Relaxed structures from a DFT study of the reaction Si-H* + AlMe2(OiPr) → Si-AlMe(OiPr)* + CH4 (ligand exchange on a hydrogen-ended surface) on Si(111), with one H on each top Si atom

They can include metastable forms, forms that only their symmetry keeps from distorting, and reference structures, such as a clean host or a free molecule. Many lattices were held, and may come from another functional. Learned potentials proposed many of the starting structures, and made any amorphous part.

A slab (1 Al, 4 C, 27 H, 1 O and 54 Si atoms), relaxed in r2SCAN+rVV10 with the first 27 atoms held:
87
Lattice="11.531 0 0 -5.7655 9.9861 0 0 0 27.5" pbc="T T F"
H 1.922 1.11 6
H 5.765 1.11 6
H 9.609 1.11 6
H 0 4.438 6
H 3.844 4.438 6
H 7.687 4.438 6
H -1.922 7.767 6
H 1.922 7.767 6
H 5.766 7.767 6
Si 1.922 1.11 7.496
Si 5.765 1.11 7.496
Si 9.609 1.11 7.496
Si 0 4.438 7.496
Si 3.844 4.438 7.496
Si 7.687 4.438 7.496
Si -1.922 7.767 7.496
Si 1.922 7.767 7.496
Si 5.766 7.767 7.496
Si 0 0 8.28
Si 3.844 0 8.28
Si 7.687 0 8.28
Si -1.922 3.329 8.28
Si 1.922 3.329 8.28
Si 5.766 3.329 8.28
Si -3.844 6.657 8.28
Si 0 6.657 8.28
Si 3.844 6.657 8.28
Si 0.001 0 10.628
Si 3.844 0 10.628
Si 7.69 0 10.628
Si -1.922 3.333 10.629
Si 1.922 3.329 10.628
Si 5.766 3.328 10.627
Si -3.839 6.654 10.629
Si 0 6.657 10.627
Si 3.844 6.659 10.626
Si 0 2.219 11.412
Si 3.845 2.218 11.413
Si 7.689 2.218 11.412
Si -1.916 5.549 11.425
Si 1.923 5.549 11.409
Si 5.765 5.548 11.406
Si -3.843 8.874 11.412
Si 0.003 8.877 11.408
Si 3.846 8.876 11.416
Si 0.001 2.223 13.762
Si 3.843 2.217 13.764
Si 7.684 2.225 13.76
Si -1.932 5.539 13.778
Si 1.92 5.545 13.758
Si 5.775 5.535 13.751
Si -3.838 8.873 13.763
Si 0 8.874 13.757
Si 3.846 8.874 13.771
Si 1.92 1.107 14.522
Si 5.768 1.106 14.52
Si 9.608 1.114 14.52
Si 0.001 4.439 14.532
Si 3.846 4.44 14.515
Si -1.917 7.763 14.526
Si 1.921 7.763 14.522
Si 5.773 7.754 14.516
Si 7.682 4.431 14.56
H 1.921 1.108 16.019
H 5.77 1.106 16.018
H 9.606 1.125 16.019
H 0.034 4.426 16.025
H 3.848 4.442 16.013
H 5.784 7.737 16.017
H -1.91 7.8 16.02
H 1.913 7.761 16.019
Al 7.748 4.616 16.988
O -2.311 5.327 17.397
H 5.829 3.221 17.955
H -0.698 6.381 18.015
C 6.35 4.137 18.251
H 5.593 4.931 18.287
C -1.556 5.858 18.466
H -2.76 7.645 18.584
H -0.457 4.022 18.741
C -2.384 6.863 19.249
H 6.731 4.003 19.268
C -1.032 4.731 19.341
H -3.238 6.366 19.722
H -1.867 4.196 19.807
H -1.786 7.336 20.034
H -0.388 5.12 20.134
